Relaxed structures: Ag3Sn with Ni on 4 of 18 Ag sites and Pb on 1 of 6 Sn sites

The cell and atoms relaxed within their starting symmetry. The learned potential PET-MAD chose the sites of any additives.

The crystal (Ag14Ni4PbSn5), relaxed in r2SCAN:
24
Lattice="6.0183 0.1035 -0.1815 2.8801 7.3809 -0.1017 0.2569 1.6528 9.5319" pbc="T T T"
Ag 6.712 5.798 -0.204
Ag 3.62 5.745 -0.111
Pb 5.234 3.282 0.631
Ag 2.224 3.23 0.722
Ag 3.755 0.766 1.466
Ag 0.829 0.716 1.555
Ag 5.245 5.758 2.464
Sn 2.239 5.706 2.672
Ag 6.855 3.261 3.082
Ag 3.764 3.208 3.175
Ag 5.372 0.996 3.929
Sn 2.372 0.889 4.283
Ni 6.771 6.194 4.699
Ni 3.842 6.143 4.787
Sn 5.362 4.108 5.397
Ag 2.353 4.057 5.488
Ni 3.953 2.023 6.094
Ni 0.864 1.97 6.188
Sn 8.352 7.328 6.51
Ag 5.352 7.221 6.865
Ag 6.961 5.009 7.619
Ag 3.869 4.957 7.712
Sn 2.466 2.407 8.303
Ag 5.479 2.459 8.33
